Relaxed surfaces of In2AlGaTe4 (I-42m)

Miller indices refer to the conventional cell with roughly a = 8.3 Å, c = 6.8 Å. A slab's termination, or an adsorbate's site, needn't be the most stable one. Unless it was free, the lattice is the bulk crystal's, which may come from another functional.

A (110) slab (3 Al, 3 Ga, 6 In and 12 Te atoms), relaxed in r2SCAN+rVV10 with the first 12 atoms held:
24
Lattice="6.7319 0 0 -3.3659 5.9784 0 0 0 32.2753" pbc="T T F"
Te 5.044 0 12.198
In 0 2.989 13.148
In 3.366 2.989 13.148
Te 1.679 0 14.099
Al 0 0 16.138
Ga 3.366 0 16.138
Te 5.053 2.039 16.138
Te 1.687 3.94 16.138
Te 1.679 0 18.176
In 0 2.989 19.127
In 3.366 2.989 19.127
Te 5.044 0 20.077
In 3.393 2.97 7.597
Te 5.044 0.018 8.101
Ga 6.705 0.033 10.133
Al 0.028 5.957 10.132
Te 1.714 2.03 10.171
Te -1.705 3.959 10.164
Ga 6.705 0.033 22.142
Te 1.714 2.03 22.104
Te -1.705 3.959 22.111
Al 0.028 5.957 22.143
Te 5.044 0.018 24.175
In 3.393 2.97 24.678

A (110) slab (3 Al, 3 Ga, 6 In and 12 Te atoms), relaxed in r2SCAN+rVV10 with the first 11 atoms held:
24
Lattice="6.7319 0 0 -3.3659 5.9784 0 0 0 31.3247" pbc="T T F"
Te 5.044 0 12.198
In 0 2.989 13.148
In 3.366 2.989 13.148
Te 1.679 0 14.099
Al 0 0 16.138
Ga 3.366 0 16.138
Te 5.053 2.039 16.138
Te 1.687 3.94 16.138
Te 1.679 0 18.176
In 0 2.989 19.127
In 3.366 2.989 19.127
In -1.688 3.026 7.158
In 1.678 2.953 7.158
Te 5.05 0 8.081
Te 1.695 2.034 10.12
Te -1.671 3.945 10.12
Al 3.39 0 10.153
Ga 6.721 0 10.163
Te 5.054 0 19.771
Al 3.394 0 21.886
Ga 6.72 0 21.894
Te 1.693 2.037 21.853
Te -1.673 3.941 21.853
Te 5.054 0 23.856

A (100) slab (3 Al, 3 Ga, 6 In and 12 Te atoms), relaxed in r2SCAN+rVV10 with the first 8 atoms held:
24
Lattice="6.7319 0 0 0 8.4548 0 0 0 25.6778" pbc="T T F"
Te 1.687 2.786 11.397
Te 5.044 5.669 11.397
In 0 0 12.839
In 3.366 0 12.839
Ga 0 4.227 12.839
Al 3.366 4.227 12.839
Te 5.044 2.786 14.28
Te 1.687 5.669 14.28
Te 1.678 1.448 7.201
Te 5.054 7.006 7.201
Al 0 0 8.584
Ga 3.366 0 8.575
In 0 4.227 8.802
In 3.366 4.227 8.797
Te 5.053 1.437 10.087
Te 1.679 7.018 10.087
Te 1.679 1.437 15.591
Te 5.053 7.018 15.591
In 0 4.227 16.876
In 3.366 4.227 16.881
Al 0 0 17.094
Ga 3.366 0 17.103
Te 5.054 1.448 18.476
Te 1.678 7.006 18.476

A (310) slab (4 Al, 4 Ga, 8 In and 16 Te atoms), relaxed in r2SCAN+rVV10 with the first 10 atoms held:
32
Lattice="6.7319 0 0 -3.3659 13.3681 0 0 0 26.0077" pbc="T T F"
Ga 0 0 11.667
Al 3.366 0 11.667
Te 1.679 6.259 12.517
Te 1.687 1.823 12.579
In 0 9.358 13.004
In 3.366 9.358 13.004
Te 5.053 3.524 13.429
Te 1.679 12.456 13.49
Al 0 5.347 14.341
Ga 3.366 5.347 14.341
Te -1.672 8.934 6.974
In -2.767 11.666 7.772
Te 1.646 6.201 7.88
In 0.668 12.061 7.898
Al 3.359 7.968 8.732
Ga -0.01 8.001 8.825
Te 1.709 9.822 9.743
Te 5.029 0.901 9.818
In 2.656 4.333 10.31
In -0.669 4.117 10.586
Te -1.728 7.162 10.639
Te -1.682 11.562 10.675
Te -1.651 11.549 14.981
Te -1.679 7.177 15.148
In 0.783 1.544 15.599
In 3.838 0.784 15.8
Te 1.69 8.833 15.853
Te 1.683 4.51 16.151
Al 3.397 10.61 16.848
Ga -0.023 10.549 16.929
Te 1.688 12.377 17.843
Te -1.729 9.744 18.652

A (321) slab (5 Al, 5 Ga, 10 In and 20 Te atoms), relaxed in r2SCAN+rVV10 with the first 16 atoms held:
40
Lattice="6.8608 0 0 1.3958 15.8369 0 0 0 24.7589" pbc="T T F"
Te 7.554 15.347 10.546
In 4.256 7 10.72
Al 4.954 14.919 10.72
Te 6.037 3.929 10.946
Te 0.828 7.363 11.599
In 2.605 4.284 11.827
Ga 3.303 12.203 11.827
Te 7.559 11.767 12.005
Te 4.251 9.915 12.76
In 0.953 1.568 12.935
Al 1.651 9.487 12.935
Te 4.131 14.334 13.16
Te 4.386 1.931 13.813
Ga 6.861 6.771 14.042
In 7.559 14.689 14.042
Te 4.257 6.335 14.219
Te 5.988 2.372 7.141
Te 5.908 6.795 7.643
In 2.222 15.605 7.672
Ga 1.538 7.204 8.123
Te 2.606 4.889 8.309
Al 6.869 4.462 8.479
Te 2.647 9.39 8.62
In 7.928 12.4 8.668
Te 4.162 12.789 9.416
Ga 5.205 1.838 9.57
In 6.282 9.607 9.582
Te 2.606 1.343 9.795
Te 0.952 4.497 14.956
Al 5.214 4.027 15.182
In 6.288 11.884 15.257
Te 0.889 8.868 15.372
In 4.063 9.703 15.966
Al 3.561 14.453 16.104
Te 0.963 0.888 16.317
Ga 3.559 1.386 16.274
Te 2.296 12.262 16.282
Te 5.925 14.854 17.025
In 2.716 6.139 17.087
Te 4.426 3.466 17.602
